Relaxed point defects in Y2Si2O7 (P21/m)

Each is one defect in a periodic cell, named by the atoms that it adds and removes. Nearby atoms may have rearranged, and its site needn't be the most stable one. Unless it was free, the lattice is the bulk crystal's, which may come from another functional.

One interstitial Co atom (CoO42Si12Y12, charge +2, atomic moments summing to 2.9 μB), loosely relaxed in r2SCAN:
67
Lattice="5.0385 -8.0742 -0.0023 7.4035 0 -6.9528 7.712 0 6.9459" pbc="T T T"
Si 10.676 -6.062 -6.026
Y 13.013 -8.009 -5.222
O 7.042 -1.999 -4.769
O 11.574 -6.086 -4.606
O 9.839 -3.385 -4.157
O 9.833 -0.618 -4.147
Si 5.638 -2.01 -3.991
Si 10.659 -1.993 -4
Si 11.872 -6.109 -2.961
O 12.728 -7.465 -2.823
O 7.693 -4.709 -2.814
O 12.687 -4.708 -2.821
O 5.887 -2.044 -2.333
O 10.9 -2.02 -2.344
O 10.468 -6.097 -2.168
O 15.499 -6.004 -2.188
Y 9.617 -4.045 -1.903
Y 4.394 -0.058 -1.756
Y 9.587 -0.011 -1.783
Y 4.474 -3.992 -1.747
Y 14.52 -3.986 -1.695
O 3.322 -2.043 -1.274
O 13.382 -2.034 -1.31
O 8.368 -2.019 -1.139
Si 6.747 -1.903 -0.958
Si 11.82 -2.02 -0.935
O 1.164 -0.688 -0.261
O 6.174 -0.582 -0.274
O 16.273 -3.369 -0.225
O 11.197 -3.348 -0.241
O 11.257 -0.679 -0.246
O 6.333 -3.24 -0.108
O 8.87 -7.364 0.238
O 13.969 -7.41 0.217
O 18.962 -7.398 0.235
O 3.884 -4.725 0.245
O 8.876 -4.705 0.199
O 13.902 -4.723 0.241
Co 8.25 -2.941 0.709
Si 8.288 -6.051 0.944
Si 13.374 -6.09 0.916
O 11.809 -6.105 1.284
O 6.734 -6.001 1.312
O 16.823 -6.038 1.274
Y 15.718 -7.97 1.725
Y 10.596 -7.998 1.765
Y 10.824 -4.185 1.776
Y 5.455 -4.117 1.823
Y 15.656 -4.095 1.755
O 9.586 -2.05 2.025
O 4.665 -2.001 2.173
O 14.274 -6.052 2.323
O 9.239 -5.992 2.319
O 7.445 -3.309 2.636
O 12.547 -3.408 2.829
O 12.463 -0.671 2.835
O 7.451 -0.591 2.872
Si 8.278 -1.954 3.016
Si 14.524 -6.064 3.976
Si 9.5 -6.024 3.977
O 15.335 -7.458 4.097
O 10.302 -7.417 4.118
O 10.383 -4.675 4.108
O 8.571 -2.094 4.609
O 13.129 -6.04 4.782
Y 7.12 -0.042 5.218
Si 9.469 -2.041 6.041

One interstitial Co atom (CoO42Si12Y12, charge +4, atomic moments summing to 2.9 μB), loosely relaxed in r2SCAN:
67
Lattice="5.0385 -8.0742 -0.0023 7.4035 0 -6.9528 7.712 0 6.9459" pbc="T T T"
Si 10.686 -6.079 -6.023
Y 13.02 -8.036 -5.257
O 7.065 -1.998 -4.744
O 11.563 -6.135 -4.588
O 9.884 -3.388 -4.173
O 9.867 -0.585 -4.193
Si 5.667 -2.02 -3.961
Si 10.664 -1.968 -4.01
Si 11.89 -6.179 -2.946
O 12.75 -7.532 -2.802
O 7.743 -4.757 -2.761
O 12.686 -4.754 -2.813
O 5.959 -2.122 -2.295
O 10.86 -1.996 -2.346
O 15.491 -5.945 -2.202
O 10.486 -6.142 -2.149
Y 9.709 -4.093 -1.964
Y 14.708 -8.015 -1.795
Y 4.419 -4.03 -1.784
Y 4.328 -0.06 -1.763
Y 14.463 -4.006 -1.584
O 13.373 -2.033 -1.373
O 3.321 -2.068 -1.275
Si 11.82 -2.017 -0.958
O 8.4 -2.028 -0.899
Si 6.759 -1.807 -0.942
O 11.214 -3.367 -0.284
O 1.138 -0.71 -0.33
O 6.135 -0.521 -0.284
O 16.255 -3.382 -0.226
O 11.287 -0.678 -0.249
O 6.462 -3.129 0.048
O 14.008 -7.386 0.208
O 18.954 -7.417 0.235
O 8.83 -7.29 0.212
O 8.826 -4.628 0.23
O 3.91 -4.737 0.256
O 13.852 -4.693 0.32
Co 8.162 -2.993 0.72
Si 13.384 -6.106 0.949
Si 8.229 -6.032 0.974
O 11.817 -6.145 1.311
O 16.833 -6.026 1.265
O 6.681 -5.946 1.312
Y 15.772 -7.934 1.7
Y 10.931 -4.2 1.736
Y 10.549 -7.975 1.785
Y 15.667 -4.095 1.778
O 9.476 -2.09 1.839
Y 5.33 -4.139 1.896
O 4.69 -1.995 2.195
O 14.299 -6.05 2.339
O 9.219 -5.943 2.299
O 7.458 -3.253 2.409
O 12.571 -3.414 2.858
O 12.463 -0.701 2.891
O 7.44 -0.583 2.874
Si 8.285 -1.919 2.99
Si 14.53 -6.085 3.991
Si 9.486 -5.979 3.956
O 15.293 -7.513 4.078
O 10.263 -7.384 4.107
O 10.38 -4.639 4.055
O 8.604 -2.211 4.532
O 13.13 -6.036 4.787
Y 7.09 -0.021 5.213
Si 9.458 -2.074 6.011
